Relaxed structures: amorphous SiO2/HfO2 with an oxide layer of 50% B and 50% C

Each slab has the added oxide between SiO2 below and HfO2 above. Learned potentials melted, quenched and relaxed it. DFT then relaxed only its middle, for up to 12 steps.

A slab (B4C4Hf24O110Si24), relaxed in r2SCAN:
166
Lattice="10.5 0 0 0 10.5 0 0 0 30" pbc="T T F"
O 0.204 5.249 5.45
O 2.096 7.242 5.583
O 9.776 2.42 5.705
O 10 7.893 5.806
O 7.37 8.236 5.788
O 7.091 1.838 5.851
O 4.869 7.239 5.919
O 8.949 10.359 5.914
Si 0.604 6.722 6.071
Si 8.625 1.405 6.337
Si 10.411 3.842 6.287
Si 3.409 7.758 6.428
Si 8.78 8.806 6.387
O 4.255 3.054 6.455
O 3.461 9.398 6.453
Si 6.324 7.329 6.641
Si 5.748 2.313 6.738
O 7.015 5.874 6.83
O 1.421 3.504 6.87
O 9.135 4.276 7.2
O 5.224 0.851 7.259
O 2.651 1.291 7.446
Si 2.862 2.906 7.377
Si 3.783 0.12 7.484
O 6.499 3.457 7.61
Si 7.624 4.631 7.654
O 0.657 6.54 7.688
O 3.221 7.095 7.906
O 8.755 1.414 7.98
O 8.639 8.682 8.036
O 6.136 8.044 8.105
Si 1.826 6.92 8.729
O 3.176 3.6 8.835
O 3.758 9.966 8.945
Si 7.291 8.768 8.995
O 7.843 4.937 9.218
O 7.026 10.352 9.242
O 1.561 8.404 9.346
Si 8.14 1.016 9.407
O 1.929 5.747 9.806
O 7.447 2.35 9.973
Si 2.727 9.334 10.022
Si 2.747 4.413 10.17
O 9.291 0.526 10.446
Si 7.781 3.863 10.426
O 7.419 8.094 10.457
O 2.09 0.134 10.772
O 1.794 3.493 11.101
O 3.992 4.896 11.133
O 3.433 8.357 11.084
O 9.176 3.864 11.263
O 6.606 4.171 11.493
Si 7.044 8.572 11.98
Si 9.291 0.274 12.055
O 5.534 9.167 12.067
Si 1.815 0.213 12.364
O 8.145 9.702 12.429
Si 4.041 8.614 12.62
O 0.251 10.289 12.573
Si 1.753 3.286 12.707
Si 3.996 5.291 12.709
O 9.004 1.69 12.8
Si 9.288 3.283 12.779
O 0.546 6.979 12.884
O 2.088 1.715 12.963
O 4.024 6.884 13.033
O 7.087 7.331 13.017
Si 6.539 3.824 13.062
O 2.808 9.671 13.101
O 0.277 3.606 13.318
O 5.977 2.343 13.381
O 2.824 4.35 13.367
O 5.416 4.938 13.565
O 8.06 3.953 13.655
C 0.477 7.56 13.884
O 4.631 8.709 14.307
B 5.509 1.749 14.533
O 5.502 0.404 14.643
Hf 5.962 7.047 14.624
B 5.594 9.577 14.844
O 0.411 8.133 14.893
O 0.653 0.658 15.372
O 5.025 2.524 15.545
O 6.545 8.858 15.485
O 10.348 5.278 15.958
O 7.125 6.086 15.953
C 1.179 0.007 16.153
O 4.591 6.542 16.243
O 7.87 0.967 16.379
C 9.578 4.878 16.714
C 8.421 10.485 16.654
O 9.031 9.546 16.966
O 1.722 9.836 16.956
O 2.349 2.385 17.322
Hf 4.287 2.675 17.328
B 3.83 6.901 17.318
O 8.829 4.465 17.518
O 2.531 6.704 17.549
Hf 6.248 6.053 17.656
O 4.836 4.462 18.049
O 5.074 1.258 18.406
O 4.728 7.378 18.354
O 0.127 0.891 18.875
O 0.12 7.867 18.948
Hf 1.587 2.443 19.137
O 0.717 4.407 19.054
O 7.386 7.167 19.108
Hf 1.26 9.633 19.216
Hf 1.641 6.306 19.332
O 6.784 4.88 19.365
O 2.587 0.579 19.745
O 3.401 2.994 19.803
O 2.583 8.268 19.873
B 7.168 6.08 20.053
O 8.509 2.686 20.19
Hf 4.866 4.385 20.218
Hf 4.513 1.044 20.266
O 3.364 5.86 20.27
O 8.335 9.714 20.297
Hf 4.438 7.834 20.373
Hf 9.204 7.923 20.4
Hf 9.344 0.917 20.477
Hf 9.628 4.28 20.463
O 5.222 9.654 20.74
O 8.367 5.979 20.814
O 0.438 2.626 20.938
O 5.642 2.634 20.937
O 0.361 6.189 20.934
O 5.865 6.308 20.897
O 0.301 9.659 20.922
O 4.437 0.901 22.543
O 9.689 0.902 22.542
O 4.437 4.401 22.545
O 9.688 4.4 22.54
O 4.438 7.9 22.541
O 9.687 7.906 22.541
O 1.716 0.905 22.737
O 6.966 0.898 22.742
O 1.716 4.404 22.738
O 6.964 4.397 22.738
O 1.715 7.906 22.734
O 6.965 7.902 22.74
Hf 5.851 2.648 23.028
Hf 0.602 2.654 23.025
Hf 5.851 6.149 23.027
Hf 0.602 6.155 23.022
Hf 0.599 9.655 23.023
Hf 5.851 9.65 23.028
Hf 3.185 0.902 24.128
Hf 8.439 0.9 24.13
Hf 3.188 4.403 24.13
Hf 8.438 4.399 24.125
Hf 3.185 7.903 24.125
Hf 8.438 7.903 24.128
O 4.482 2.651 24.502
O 9.733 2.654 24.498
O 2.042 6.155 24.549
O 4.484 6.154 24.501
O 9.734 6.155 24.495
O 4.476 9.65 24.496
O 9.729 9.655 24.497
O 2.04 2.655 24.554
O 7.291 2.651 24.555
O 7.293 6.149 24.55
O 2.035 9.655 24.553
O 7.287 9.651 24.561

A slab (B4C4Hf24O110Si24), relaxed in r2SCAN:
166
Lattice="10.5 0 0 0 10.5 0 0 0 29" pbc="T T F"
O 7.592 0.254 5.037
O 5.003 0.852 5.028
O 8.409 8.034 5.043
O 2.281 0.068 5.314
O 10.147 10.115 5.263
O 7.334 5.437 5.415
O 4.732 4.597 5.478
O 6.743 2.852 5.583
Si 8.635 9.6 5.565
Si 6.46 1.243 5.698
Si 3.574 0.929 5.826
O 3.147 2.494 5.781
O 2.041 4.934 5.751
O 9.927 5.965 5.848
Si 8.407 6.592 5.873
Si 6.264 4.363 6.033
Si 3.355 4.049 6.166
Si 0.918 10.482 6.212
Si 0.693 5.272 6.619
O 0.814 1.424 6.934
O 8.428 9.501 7.174
O 3.861 0.274 7.302
O 6.341 0.931 7.29
O 0.218 3.897 7.284
O 7.872 6.981 7.365
O 0.94 9.397 7.416
O 5.873 8.886 7.481
O 6.105 4.55 7.665
O 3.555 4.084 7.792
O 1.153 6.205 7.846
Si 7.405 8.448 7.87
Si 5.293 10.36 7.943
Si 0.314 2.493 8.025
O 9.287 2.164 8.418
Si 1.169 7.902 8.439
Si 4.897 4.13 8.705
O 2.68 7.729 9.218
O 1.318 2.451 9.32
O 4.596 5.569 9.377
O 7.653 8.703 9.388
O 5.325 0.02 9.543
O 10.378 8.224 9.499
O 5.101 2.871 9.628
Si 8.941 1.711 9.996
O 8.072 5.373 10.03
Si 3.979 6.939 9.966
O 5.367 7.806 10.179
Si 9.026 8.918 10.231
O 9.115 0.073 10.287
O 7.55 2.436 10.357
C 9.154 5.44 10.448
O 10.24 5.511 10.848
Si 1.082 2.436 10.942
Si 6.086 2.8 10.928
O 9.962 2.47 11.024
Si 5.249 0.041 11.164
Si 6.521 7.932 11.406
O 3.653 6.361 11.456
O 8.263 8.02 11.46
O 3.719 10.361 11.603
O 1.503 1.078 11.739
O 1.896 3.659 11.66
O 5.79 4.226 11.654
O 5.691 1.489 11.757
O 6.193 9.448 11.886
Si 4.871 5.509 12.189
O 6.05 6.676 12.399
O 0.44 8.486 12.44
Si 2.818 0.714 12.635
C 10.478 7.604 13.038
O 3.383 2.169 13.149
Si 2.707 3.641 13.099
O 3.898 4.749 13.286
O 10.019 6.727 13.643
O 8.064 4.048 13.684
O 2.732 10.345 13.984
O 1.569 3.849 14.233
O 7.256 9.05 14.701
C 7.968 3.997 14.831
C 7.274 7.945 15.048
B 2.933 0.441 15.227
B 0.634 3.709 15.182
O 1.88 6.29 15.374
O 7.319 6.837 15.399
O 10.468 2.551 15.49
O 1.893 1.229 15.656
B 0.562 1.328 15.815
B 0.631 6.108 15.911
O 4.059 0.347 15.952
O 7.859 3.933 15.991
O 0.142 4.766 15.96
O 4.341 7.091 16.143
Si 3.22 5.952 16.237
O 3.691 4.412 16.343
O 10.297 0.404 16.419
O 10.399 7.05 16.511
O 5.602 2.232 17.817
O 2.705 6.218 17.824
O 5.795 9.207 17.794
Hf 4.505 0.416 17.894
O 8.238 2.144 17.957
Hf 9.269 3.958 18.047
O 8.133 5.736 18.006
O 3.194 9.239 18.021
O 3.104 2.05 18.051
Hf 4.364 3.771 18.149
Hf 4.537 7.603 18.105
O 8.693 9.177 18.128
Hf 9.547 0.603 18.235
O 5.281 5.64 18.234
Hf 9.512 7.267 18.298
O 0.192 2.57 18.521
O 0.071 5.326 18.813
O 0.704 0.235 19.319
O 0.67 7.729 19.363
Hf 1.846 2.042 19.518
Hf 6.896 2.159 19.522
Hf 1.799 5.914 19.546
Hf 7.062 9.221 19.482
O 5.861 0.415 19.624
Hf 6.816 5.674 19.574
Hf 2.01 9.227 19.586
O 5.908 7.541 19.706
O 5.756 3.835 19.821
O 2.818 4.021 19.773
O 8.358 3.925 19.901
O 3.154 0.45 20.045
O 8.382 0.495 20.015
O 8.379 7.395 20.043
O 3.193 7.464 20.014
O 1.964 2.208 21.652
O 7.213 2.211 21.663
O 1.962 5.712 21.657
O 7.209 5.713 21.669
O 1.96 9.203 21.652
O 7.207 9.207 21.665
O 4.493 2.207 21.853
O 9.74 2.209 21.858
O 4.492 5.707 21.85
O 9.738 5.709 21.857
O 4.489 9.204 21.858
O 9.736 9.204 21.861
Hf 3.379 0.455 22.136
Hf 8.628 0.456 22.147
Hf 3.378 3.956 22.135
Hf 3.375 7.455 22.138
Hf 8.626 3.957 22.15
Hf 8.622 7.457 22.152
Hf 0.718 2.205 23.241
Hf 5.963 2.205 23.247
Hf 0.712 5.705 23.243
Hf 0.716 9.203 23.242
Hf 5.957 5.706 23.25
Hf 5.961 9.204 23.25
O 2.011 0.453 23.606
O 7.258 0.458 23.618
O 2.011 3.952 23.609
O 7.257 3.953 23.624
O 2.011 7.458 23.616
O 7.257 7.461 23.63
O 4.816 0.457 23.669
O 10.071 0.457 23.67
O 4.814 3.959 23.667
O 10.07 3.959 23.672
O 4.814 7.453 23.669
O 10.069 7.453 23.674

A slab (B4C4Hf24O110Si24), relaxed in r2SCAN:
166
Lattice="10.5 0 0 0 10.5 0 0 0 30" pbc="T T F"
O 1.678 7.81 5.413
O 2.26 10.498 5.646
O 1.025 2.388 5.856
O 1.518 5.007 5.911
O 9.948 6.637 5.878
O 4.038 8.484 6.065
O 7.526 5.428 6.184
Si 1.042 6.544 6.195
Si 2.509 8.99 6.171
Si 2.102 1.363 6.521
O 3.497 2.172 6.511
O 5.216 6.1 6.546
O 5.747 3.474 6.586
Si 0.705 3.779 6.63
O 9.637 4.157 6.604
O 5.687 0.768 6.671
Si 9.001 5.64 6.733
Si 6.244 4.941 7.032
Si 4.978 2.168 7.125
Si 4.938 7.596 7.074
O 6.199 8.6 7.346
O 2.074 9.091 7.724
O 1.365 6.654 7.794
Si 6.011 10.142 7.812
O 1.629 1.094 8.069
O 0.963 3.523 8.233
O 8.922 6.267 8.225
O 4.189 7.248 8.442
O 7.383 0.137 8.48
O 9.574 1.588 8.529
O 6.573 4.87 8.639
Si 1.471 7.997 8.719
O 4.911 2.234 8.768
O 4.709 10.22 8.838
Si 0.591 2.062 8.873
O 10.448 8.305 9.146
Si 8.236 1.189 9.348
Si 9.485 7.048 9.521
O 7.471 2.572 9.59
O 3.39 4.999 9.657
Si 4.621 1.027 9.822
Si 3.6 6.634 9.796
Si 6.996 4.046 9.97
O 2.33 7.62 10.037
O 10.346 5.985 10.433
O 0.649 2.105 10.483
O 8.334 7.63 10.52
O 8.61 0.421 10.694
O 3.35 1.476 10.726
O 5.766 0.709 10.921
O 5.698 3.993 10.914
O 8.17 4.698 10.864
Si 4.288 4.757 11.034
O 4.504 6.409 11.166
Si 9.544 5.163 11.572
Si 0.392 2.366 12.064
O 3.496 3.839 12.085
Si 8.388 7.821 12.138
Si 3.319 2.227 12.201
O 10.323 3.906 12.205
Si 8.694 0.263 12.286
Si 5.656 0.463 12.526
O 9.152 9.205 12.54
O 9.815 1.347 12.741
O 2.036 6.377 12.729
O 9.094 6.365 12.691
O 1.815 2.076 12.796
O 6.975 7.849 12.842
C 2.002 7.521 12.932
O 5.047 9.505 12.905
O 7.237 0.591 12.975
O 4.557 1.572 13.053
O 1.959 8.67 13.118
Si 5.809 8.402 13.851
O 5.111 7.005 14.332
O 6.823 5.34 14.74
O 8.772 3.396 14.767
O 0.259 5.653 14.755
Hf 8.767 5.941 14.961
C 7.861 2.782 15.166
B 5.872 6.198 15.193
O 6.258 9.191 15.17
O 6.966 2.171 15.556
O 4.003 3.153 15.594
O 8.396 7.646 15.652
O 9.79 0.674 16.023
B 0.475 5.497 16.086
C 4.356 2.363 16.349
C 0.364 0.943 16.384
O 5.802 6.453 16.56
O 1.439 1.24 16.718
O 9.65 5.376 16.744
O 1.655 5.516 16.719
Hf 6.883 8.337 16.878
O 4.708 1.54 17.101
O 5.207 8.98 17.968
O 4.011 4.3 18.428
O 3.871 6.8 18.406
O 7.542 6.948 18.379
O 7.564 9.543 18.383
O 7.348 4.456 18.52
Hf 2.129 5.731 18.648
Hf 5.633 5.739 18.615
O 0.374 6.832 18.606
O 7.385 1.64 18.695
O 0.419 4.251 18.667
O 0.049 9.77 18.708
Hf 5.873 0.331 18.815
Hf 9.22 5.585 18.811
O 3.692 10.462 19.169
B 9.831 0.067 19.537
O 9.93 1.416 19.659
Hf 4.091 8.361 19.715
B 2.624 0.434 19.843
O 2.321 1.802 19.9
Hf 7.24 3.086 19.964
Hf 0.427 8.267 20.026
Hf 7.5 8.287 20.029
O 5.392 1.926 20.092
Hf 0.488 3.008 20.122
Hf 3.925 3.246 20.095
O 5.722 7.157 20.125
O 2.263 7.409 20.098
O 9.159 7.111 20.343
O 9.128 4.162 20.46
O 2.188 4.431 20.496
O 5.627 4.477 20.481
O 5.856 9.705 20.5
O 9.136 9.809 20.532
O 1.938 9.984 20.563
O 0.411 3.302 22.191
O 3.909 3.3 22.188
O 7.411 3.301 22.189
O 0.411 8.556 22.175
O 3.91 8.551 22.176
O 7.408 8.553 22.177
O 0.41 0.582 22.372
O 3.909 0.577 22.371
O 7.41 0.577 22.375
O 0.411 5.827 22.371
O 3.91 5.824 22.382
O 7.411 5.825 22.381
Hf 2.159 4.71 22.671
Hf 5.66 4.711 22.672
Hf 9.161 4.71 22.673
Hf 2.159 9.962 22.658
Hf 5.659 9.961 22.657
Hf 9.16 9.964 22.657
Hf 0.41 2.043 23.771
Hf 3.91 2.043 23.767
Hf 7.41 2.043 23.769
Hf 0.411 7.298 23.758
Hf 3.91 7.299 23.764
Hf 7.411 7.3 23.763
O 2.161 3.336 24.143
O 5.659 3.336 24.142
O 9.159 3.336 24.145
O 2.159 8.589 24.129
O 5.658 8.59 24.13
O 9.157 8.589 24.126
O 2.16 0.894 24.189
O 5.658 0.894 24.187
O 9.16 0.894 24.191
O 2.155 6.149 24.193
O 5.661 6.149 24.196
O 9.164 6.15 24.193

A slab (B4C4Hf24O110Si24), relaxed in r2SCAN:
166
Lattice="10.5 0 0 0 10.5 0 0 0 30" pbc="T T F"
O 5.72 2.302 5.448
O 0.426 2.668 5.383
O 3.056 2.138 5.505
O 8.345 2.953 5.536
O 6.562 4.777 6.014
Si 6.883 3.196 6.143
Si 9.728 3.36 6.244
Si 4.426 1.811 6.296
Si 1.737 2.535 6.339
O 4.343 6.039 6.338
O 10.031 4.957 6.369
O 3.531 8.483 6.416
O 1.696 6.511 6.517
O 4.562 0.267 6.673
Si 3.181 6.99 6.918
O 1.871 3.975 7.107
Si 5.746 5.693 7.063
Si 0.891 5.282 7.209
O 1.403 1.349 7.415
Si 4.098 9.515 7.539
O 6.633 6.939 7.551
O 4.299 2.592 7.719
O 6.863 2.815 7.738
O 9.836 2.84 7.798
O 9.449 0.381 8.273
Si 0.095 1.511 8.371
O 5.412 4.876 8.424
O 5.341 8.984 8.428
Si 5.512 3.273 8.538
O 3.284 7.019 8.553
O 7.892 8.933 8.6
O 0.522 5.616 8.747
O 2.936 9.624 8.691
Si 6.588 8.017 8.755
Si 8.506 10.191 9.363
Si 2.771 8.236 9.517
O 0.659 1.617 9.929
O 1.229 7.935 9.865
O 7.42 0.71 10.033
O 5.31 2.917 10.085
Si 0.586 6.462 10.089
O 6.512 7.336 10.225
O 9.423 9.639 10.556
O 9.647 6.752 10.768
O 3.673 8.149 10.828
O 1.481 5.576 11.12
O 2.655 0.297 11.278
Si 1.335 1.275 11.395
O 6.385 4.933 11.401
O 5.405 0.147 11.587
Si 6.86 0.861 11.569
Si 5.639 3.511 11.568
Si 6.458 6.523 11.626
O 6.688 2.385 12.113
Si 9.456 10.026 12.118
Si 3.937 0.172 12.307
O 0.194 0.54 12.321
O 1.842 2.559 12.256
Si 9.38 7.086 12.34
Si 3.805 7.835 12.4
O 7.999 0.153 12.511
O 4.318 3.727 12.473
O 7.792 6.821 12.524
O 5.188 6.991 12.532
Si 1.501 5.833 12.716
O 9.679 8.602 12.863
O 2.494 7.098 12.972
O 3.872 9.27 13.137
O 10.459 6.18 13.168
O 3.85 1.396 13.316
Si 3.119 2.901 13.279
O 2.098 4.636 13.61
O 6.31 8.368 14.745
C 6.568 7.231 14.913
O 3.153 3.015 14.975
O 6.849 6.135 15.099
O 0.107 1.845 15.305
O 1.302 7.1 15.595
Hf 2.448 4.872 15.688
C 1.006 8.221 15.691
O 3.894 6.192 15.767
O 0.685 9.329 15.787
C 0.914 1.681 16.105
O 4.402 0.399 16.166
O 0.72 4.652 16.634
O 7.876 9.626 16.558
Hf 5.762 9.617 16.659
O 1.741 1.513 16.918
Hf 4.062 2.232 16.895
O 5.964 2.76 16.989
O 3.509 4.157 17.235
O 5.315 7.922 17.375
Hf 4.568 6.086 17.608
C 8.524 9.868 17.606
O 9.388 0.318 17.666
B 10.449 4.675 17.748
B 6.574 3.633 17.81
O 6.397 4.988 17.833
O 9.341 5.489 17.884
O 6.09 0.017 18.376
O 2.847 6.771 18.416
O 8.395 9.165 18.71
O 7.457 3.242 18.838
O 0.244 3.837 18.81
O 3.97 2.009 18.968
O 3.186 9.744 19.105
O 0.871 8.923 19.181
Hf 8.098 5.31 19.395
Hf 10.03 0.047 19.626
B 2.809 6.039 19.554
O 3.87 5.145 19.682
O 6.736 6.729 19.738
Hf 4.838 0.111 19.784
B 2.112 9.338 19.761
O 1.039 1.222 19.902
O 9.186 6.787 20.429
O 9.04 1.506 20.537
Hf 0.353 2.95 20.535
O 1.812 6.235 20.475
Hf 4.08 3.31 20.552
Hf 7.534 8.24 20.57
Hf 7.324 2.536 20.762
Hf 0.467 7.603 20.774
O 5.574 1.602 20.899
O 8.953 4.081 20.99
O 5.902 9.354 21
O 2.171 3.643 21.12
O 5.908 4.096 21.095
O 2.02 9.17 21.119
O 9.359 9.282 21.108
O 0.456 8.078 22.747
O 3.957 8.079 22.748
O 7.461 8.074 22.75
O 0.456 2.827 22.758
O 3.958 2.827 22.755
O 7.466 2.825 22.758
O 0.456 0.105 22.942
O 3.96 0.105 22.944
O 7.459 0.102 22.939
O 0.454 5.352 22.95
O 3.955 5.351 22.951
O 7.458 5.351 22.95
Hf 2.204 4.238 23.241
Hf 5.706 4.239 23.242
Hf 9.206 4.234 23.245
Hf 2.206 9.491 23.228
Hf 5.708 9.488 23.232
Hf 9.207 9.485 23.228
Hf 0.456 1.57 24.337
Hf 3.959 1.574 24.337
Hf 7.459 1.567 24.337
Hf 0.455 6.826 24.334
Hf 3.954 6.827 24.334
Hf 7.457 6.824 24.337
O 2.208 2.865 24.712
O 5.706 2.865 24.712
O 9.207 2.862 24.72
O 2.203 8.118 24.7
O 5.703 8.12 24.706
O 9.207 8.117 24.706
O 2.206 0.424 24.756
O 5.711 0.423 24.76
O 9.205 0.418 24.758
O 2.204 5.677 24.765
O 5.706 5.679 24.764
O 9.204 5.675 24.767

A slab (B4C4Hf24O110Si24), relaxed in r2SCAN:
166
Lattice="10.5 0 0 0 10.5 0 0 0 30" pbc="T T F"
O 8.34 2.939 5.444
O 9.342 5.638 5.683
O 2.795 9.296 5.874
O 4.373 0.968 6.032
O 0.444 3.66 6.042
O 0.24 7.899 6.008
Si 9.357 4.074 6.13
O 2.63 5.498 6.148
O 7.881 7.636 6.404
O 5.598 9.187 6.454
O 2.979 3.093 6.649
O 5.832 3.13 6.572
Si 9.432 7.019 6.551
Si 4.148 9.952 6.579
O 5.072 6.774 6.742
Si 1.552 8.604 6.747
Si 1.805 4.212 6.774
Si 4.413 2.364 6.88
Si 7.42 2.819 6.852
Si 6.339 7.835 7.018
Si 3.541 6.37 7.197
O 8.438 3.956 7.528
O 2.469 7.542 7.611
O 0.802 9.751 7.61
O 7.462 1.465 7.785
O 9.897 6.681 8.091
O 1.189 4.68 8.231
O 3.784 10.035 8.172
O 4.423 2.023 8.469
O 3.766 5.393 8.471
O 6.7 7.83 8.596
Si 0.62 0.262 8.85
O 9.77 1.144 8.836
O 1.883 1.278 8.85
Si 3.447 0.871 9.033
Si 0.252 5.694 9.092
Si 8.202 1.289 9.24
O 7.807 10.183 9.628
Si 7.264 8.654 9.919
Si 3.021 5.592 9.951
O 1.529 6.273 9.957
O 9.66 5.202 10.137
O 7.926 2.553 10.166
O 0.58 9.974 10.274
O 8.309 7.525 10.517
O 3.784 0.574 10.558
O 3.049 4.135 10.72
O 3.911 6.576 10.908
O 5.507 3.232 10.988
O 7.342 5.012 11.141
Si 8.613 6.021 11.067
O 6.154 8.851 11.094
Si 7.076 3.428 11.222
Si 4.164 3.616 11.796
O 10.498 2.8 11.877
Si 0.68 9.929 11.886
O 6.91 0.892 11.985
Si 3.459 0.711 12.123
O 1.123 8.417 12.229
O 1.891 0.409 12.402
O 9.263 6.059 12.542
Si 4.059 6.418 12.523
O 3.707 2.263 12.579
Si 5.656 9.017 12.61
O 9.798 10.328 12.664
O 7.538 2.886 12.753
O 4.501 4.862 12.806
O 4.465 10.127 12.822
C 7.462 1.553 12.853
C 0.433 2.972 12.94
O 5.095 7.547 13.06
O 2.657 6.582 13.304
O 8.724 8.186 13.328
B 9.541 7.114 13.366
Si 1.533 7.699 13.631
Si 8.616 9.789 13.73
O 6.771 9.473 13.778
O 8.015 1.038 13.925
O 0.878 3.144 13.999
O 0.159 7.027 14.164
O 2.105 8.784 14.655
O 9.069 9.791 15.317
Hf 6.005 10.429 15.579
O 4.1 0.174 15.698
O 3.426 4.896 15.864
C 4.334 5.584 16.063
B 10.184 9.923 16.103
O 5.257 6.27 16.248
O 0.344 0.599 16.346
O 0.471 4.866 16.324
Hf 2.462 9.749 16.331
C 1.004 3.931 16.725
O 0.29 8.803 16.709
O 6.454 1.379 16.799
O 6.219 8.951 16.773
O 1.584 2.999 17.165
O 3.362 8.41 17.412
O 2.046 0.132 18.161
O 9.664 2.927 18.319
Hf 5.164 8.316 18.285
Hf 0.319 1.315 18.418
O 4.303 3.102 18.406
O 8.863 7.048 18.364
Hf 5.556 1.607 18.506
Hf 10.393 8.236 18.602
O 9.548 10.19 18.556
O 3.789 6.258 18.712
O 4.701 10.325 18.694
O 0.835 6.432 19.117
O 5.975 6.52 19.137
B 4.87 5.781 19.43
O 7.211 1.579 19.663
O 6.918 8.798 19.675
O 1.799 1.764 19.887
Hf 8.565 3.198 19.919
B 0.666 5.303 19.885
O 1.601 8.725 19.914
Hf 3.033 10.332 19.894
Hf 3.175 3.186 20.017
O 7.5 4.807 19.974
Hf 7.851 6.799 19.969
Hf 2.619 7.011 20.142
Hf 8.246 10.241 20.071
O 1.893 4.831 20.278
O 9.995 4.9 20.429
O 4.128 8.444 20.381
O 9.683 1.404 20.492
O 4.35 1.522 20.514
O 4.611 4.932 20.473
O 9.421 8.46 20.502
O 3.231 3.228 22.125
O 8.483 3.227 22.115
O 3.232 6.727 22.127
O 8.483 6.727 22.115
O 3.231 10.229 22.126
O 8.482 10.228 22.116
O 0.51 3.224 22.316
O 5.757 3.223 22.321
O 0.51 6.725 22.314
O 5.757 6.722 22.319
O 0.509 10.223 22.317
O 5.757 10.223 22.321
Hf 4.644 1.474 22.613
Hf 9.896 1.474 22.601
Hf 4.644 4.973 22.612
Hf 9.896 4.974 22.6
Hf 4.645 8.473 22.611
Hf 9.897 8.473 22.6
Hf 1.979 3.223 23.708
Hf 7.233 3.222 23.703
Hf 1.978 6.723 23.708
Hf 7.233 6.722 23.702
Hf 1.979 10.222 23.709
Hf 7.233 10.222 23.703
O 0.832 1.473 24.129
O 3.273 1.476 24.085
O 6.086 1.472 24.134
O 8.526 1.476 24.073
O 0.832 4.974 24.13
O 3.273 4.973 24.084
O 6.086 4.973 24.133
O 8.526 4.975 24.071
O 0.832 8.472 24.13
O 3.274 8.475 24.082
O 6.086 8.472 24.134
O 8.525 8.475 24.07

A slab (B4C4Hf24O110Si24), relaxed in r2SCAN:
166
Lattice="10.5 0 0 0 10.5 0 0 0 29" pbc="T T F"
O 6.88 1.986 5.025
O 9.453 3.037 5.015
O 0.9 5.006 5.119
O 8.8 5.603 5.24
O 7.811 8.13 5.26
O 8.746 0.333 5.398
O 3.539 5.602 5.417
O 6.226 5.941 5.519
Si 8.409 1.913 5.601
Si 9.922 4.499 5.635
O 1.839 7.519 5.629
O 4.389 0.881 5.678
O 4.967 3.49 5.724
Si 5.539 1.998 5.948
Si 2.026 5.938 5.882
Si 7.684 6.596 5.862
O 10.185 8.838 5.948
O 2.057 10.131 5.93
Si 4.941 5.082 6.035
Si 8.664 9.329 6.009
Si 1.22 8.806 6.372
Si 3.386 0.126 6.719
O 8.416 2.32 7.172
O 10.035 4.465 7.264
O 3.985 9.291 7.405
O 5.978 1.661 7.494
O 1.813 5.718 7.483
O 7.998 6.759 7.476
O 8.048 9.364 7.529
O 4.933 5.23 7.638
O 3.024 1.074 7.963
O 1.264 8.725 7.993
O 1.68 3.224 8.061
Si 0.859 4.606 8.178
O 5.887 7.891 8.187
Si 7.259 2.281 8.288
Si 7.469 8.053 8.328
Si 4.512 8.521 8.706
Si 2.8 2.384 8.845
O 6.761 3.714 8.861
Si 5.27 4.351 8.943
O 4.177 3.176 9.073
O 3.576 7.301 9.244
O 10.123 10.404 9.204
Si 0.731 9.227 9.414
O 7.861 1.407 9.49
O 0.506 4.902 9.728
O 7.776 8.192 9.904
O 4.827 9.448 10.01
Si 9.162 0.771 10.197
O 5.151 5.344 10.205
O 0.102 7.987 10.247
O 2.224 2.05 10.296
O 1.946 9.787 10.337
Si 3.946 6.372 10.537
O 10.09 1.907 10.868
O 2.679 5.526 11.029
Si 1.155 5.048 11.216
O 8.574 10.306 11.343
Si 1.095 2.113 11.439
Si 7.869 8.854 11.393
Si 4.843 8.949 11.568
O 4.451 7.379 11.69
Si 10.485 7.72 11.861
O 1.107 3.634 12.026
Si 2.069 9.917 11.964
O 0.344 6.15 12.088
O 6.395 9.06 12.069
O 8.913 7.94 12.249
O 7.605 5.071 12.251
O 3.653 9.758 12.348
O 1.513 0.882 12.426
O 1.086 8.732 12.547
O 7.218 2.354 13.166
C 8.291 5.053 13.191
C 6.462 1.748 13.808
O 8.997 5.012 14.135
O 5.695 1.152 14.446
O 10.207 7.373 14.738
O 10.093 1.636 14.758
O 10.065 9.741 14.949
B 9.54 0.462 15.235
O 4.577 5.46 15.213
O 2.169 5.799 15.153
B 0.222 8.564 15.168
B 0.551 2.346 15.45
O 0.451 3.707 15.528
O 6.698 4.852 15.64
B 3.219 5.15 15.646
Hf 0.161 5.656 15.662
O 1.396 8.5 15.903
O 8.388 0.598 15.97
C 5.58 5.257 16.021
O 1.537 1.623 16.1
O 3.164 4.214 16.628
O 9.122 5.753 17.206
O 5.462 5.476 17.299
O 5.806 10.458 17.538
Hf 7.421 1.122 17.573
O 8.736 2.959 17.566
O 0.929 6.261 17.582
O 6.238 2.856 17.673
Hf 7.549 4.559 17.788
Hf 1.815 8.262 17.785
O 0.5 9.983 17.796
Hf 1.871 1.078 17.936
O 7.033 7.319 17.985
O 8.128 9.323 18.014
O 1.131 3.022 18.232
O 3.056 9.747 18.245
Hf 2.248 4.785 18.274
O 3.267 6.857 18.354
C 7.84 8.146 18.44
O 3.628 1.63 18.819
Hf 4.817 10.173 19.134
O 8.735 1.076 19.192
Hf 9.902 2.852 19.246
Hf 9.972 6.221 19.164
Hf 5.003 6.428 19.197
Hf 5.021 2.962 19.271
Hf 9.818 9.873 19.338
O 3.759 4.59 19.489
O 8.795 4.621 19.494
O 8.615 7.849 19.489
O 6.256 4.761 19.638
O 0.692 8.098 19.591
O 0.712 1.071 19.749
O 5.523 8.299 19.739
O 6.051 1.238 19.812
O 0.824 4.858 19.808
O 4.846 2.949 21.4
O 10.095 2.944 21.392
O 4.846 6.449 21.399
O 10.094 6.447 21.392
O 10.096 9.949 21.396
O 4.847 9.951 21.4
O 2.126 2.95 21.587
O 7.375 2.951 21.594
O 2.126 6.448 21.592
O 7.375 6.452 21.599
O 2.127 9.947 21.591
O 7.377 9.953 21.594
Hf 1.012 1.198 21.873
Hf 6.261 1.202 21.883
Hf 1.013 4.697 21.874
Hf 6.263 4.701 21.884
Hf 1.013 8.198 21.876
Hf 6.264 8.202 21.882
Hf 3.597 2.948 22.983
Hf 8.851 2.948 22.981
Hf 3.6 6.447 22.984
Hf 8.853 6.449 22.984
Hf 3.599 9.948 22.983
Hf 8.851 9.951 22.983
O 10.149 4.697 23.349
O 2.454 1.201 23.399
O 4.897 1.198 23.36
O 7.706 1.202 23.408
O 10.149 1.199 23.352
O 2.454 4.698 23.404
O 4.898 4.7 23.358
O 7.708 4.699 23.41
O 2.455 8.199 23.405
O 4.897 8.198 23.355
O 7.707 8.205 23.409
O 10.149 8.194 23.352
